Relaxed structures: Fm-3m ScAs(100) on Fm-3m Au(100)

5 cells of ScAs(100) on 9 of Au(100), with [031] along [011]; the film is strained by +0.8% and +0.8% in the plane and −0.1% along its normal. The learned potential PET-MAD placed the film on the substrate, for up to three pairs of terminations. DFT then relaxed up to 6 Å on each side of the interface, with the rest of the substrate held and the rest of the film rigid, and the same atoms of each slab alone.

The interface (25 As, 54 Au and 25 Sc atoms), relaxed in r2SCAN+rVV10:
104
Lattice="8.722 0 0 0 8.722 0 0 0 38.4" pbc="T T F"
Au 1.456 1.448 7.37
Au 4.364 1.448 7.37
Au 7.271 1.448 7.37
Au 1.456 4.355 7.37
Au 4.364 4.355 7.37
Au 7.271 4.355 7.37
Au 1.456 7.262 7.37
Au 4.364 7.262 7.37
Au 7.271 7.262 7.37
Au 0.001 2.9 9.406
Au 2.908 2.9 9.406
Au 5.816 2.9 9.406
Au 0.001 5.807 9.406
Au 2.908 5.807 9.406
Au 5.816 5.807 9.406
Au 0.001 8.715 9.406
Au 2.908 8.715 9.406
Au 5.816 8.715 9.406
Au 1.46 1.457 11.474
Au 4.368 1.457 11.474
Au 7.275 1.457 11.474
Au 1.46 4.364 11.474
Au 4.368 4.364 11.474
Au 7.275 4.364 11.474
Au 1.46 7.271 11.474
Au 4.368 7.271 11.474
Au 7.275 7.271 11.474
Au 2.908 0.002 13.513
Au 5.834 0.025 13.521
Au 0.008 2.934 13.518
Au 2.89 2.919 13.52
Au 5.843 2.917 13.518
Au 2.93 5.807 13.52
Au 5.824 5.81 13.519
Au 8.72 5.823 13.518
Au 8.72 8.709 13.522
Au 4.349 1.474 15.529
Au 7.276 7.228 15.549
Au 4.366 7.272 15.549
Au 1.433 1.431 15.57
Au 7.306 1.539 15.562
Au 1.407 4.386 15.55
Au 4.435 4.353 15.558
Au 1.47 7.265 15.586
Au 7.279 4.384 15.701
Au 5.829 0.052 17.458
Au 2.898 2.909 17.491
Au 2.943 5.764 17.539
Au 8.68 0.013 17.573
Au 2.918 8.694 17.64
Au 0.021 2.908 17.743
Au 5.783 2.941 17.728
Au 0.052 5.833 17.737
Au 5.853 5.892 17.721
As 6.377 1.924 20.045
As 1.173 3.678 20.013
As 4.617 5.454 20.005
As 8.152 7.206 19.979
As 2.91 0.217 20.148
Sc 0.318 1.107 20.148
Sc 3.809 2.81 20.133
Sc 7.259 4.542 20.08
Sc 1.996 6.358 20.119
Sc 5.488 8.019 20.114
Sc 2.903 0.204 22.832
As 0.272 1.072 22.813
Sc 6.383 1.964 22.81
As 3.763 2.838 22.807
Sc 1.143 3.693 22.806
As 7.26 4.574 22.779
Sc 4.654 5.447 22.803
As 2.034 6.298 22.8
Sc 8.14 7.176 22.8
As 5.534 8.062 22.799
As 2.9 0.209 25.522
Sc 0.283 1.081 25.522
As 6.389 1.953 25.522
Sc 3.772 2.825 25.522
As 1.156 3.698 25.522
Sc 7.261 4.57 25.522
As 4.644 5.442 25.522
Sc 2.028 6.314 25.522
As 8.133 7.186 25.522
Sc 5.517 8.059 25.522
As 0.283 1.082 28.231
As 3.772 2.826 28.231
As 7.261 4.571 28.231
As 2.027 6.315 28.231
As 5.516 8.06 28.231
Sc 2.902 0.211 28.254
Sc 6.391 1.956 28.254
Sc 1.158 3.7 28.254
Sc 4.646 5.445 28.254
Sc 8.135 7.189 28.254
Sc 0.284 1.087 30.862
Sc 3.773 2.832 30.862
Sc 7.262 4.576 30.862
Sc 2.029 6.321 30.862
Sc 5.517 8.065 30.862
As 2.903 0.212 31.04
As 6.392 1.957 31.04
As 1.159 3.701 31.04
As 4.648 5.446 31.04
As 8.136 7.19 31.04

The strained slab of Fm-3m ScAs(100) alone (25 As and 25 Sc atoms), relaxed in r2SCAN+rVV10:
50
Lattice="8.722 0 0 0 8.722 0 0 0 25.6" pbc="T T F"
As 2.902 0.221 7.283
As 6.391 1.965 7.283
As 1.158 3.711 7.282
As 4.647 5.455 7.282
As 8.136 7.199 7.283
Sc 0.283 1.097 7.46
Sc 3.771 2.84 7.461
Sc 7.261 4.587 7.461
Sc 2.03 6.331 7.46
Sc 5.518 8.074 7.46
Sc 2.9 0.219 10.066
As 0.283 1.092 10.091
Sc 6.389 1.964 10.065
As 3.772 2.836 10.091
Sc 1.155 3.708 10.065
As 7.261 4.58 10.091
Sc 4.643 5.453 10.066
As 2.028 6.324 10.091
Sc 8.134 7.197 10.065
As 5.516 8.069 10.091
As 2.901 0.218 12.8
Sc 0.284 1.09 12.8
As 6.389 1.963 12.8
Sc 3.773 2.835 12.8
As 1.156 3.707 12.8
Sc 7.262 4.579 12.8
As 4.645 5.451 12.8
Sc 2.029 6.324 12.8
As 8.134 7.196 12.8
Sc 5.517 8.068 12.8
Sc 2.903 0.221 15.532
As 0.284 1.091 15.509
Sc 6.391 1.965 15.532
As 3.772 2.836 15.509
Sc 1.158 3.71 15.532
As 7.261 4.58 15.509
Sc 4.647 5.454 15.532
As 2.028 6.325 15.509
Sc 8.136 7.198 15.532
As 5.517 8.069 15.509
Sc 0.285 1.097 18.14
Sc 3.773 2.841 18.14
Sc 7.262 4.586 18.14
Sc 2.029 6.33 18.14
Sc 5.518 8.074 18.14
As 2.904 0.222 18.318
As 6.393 1.966 18.318
As 1.159 3.711 18.318
As 4.648 5.455 18.318
As 8.137 7.199 18.318
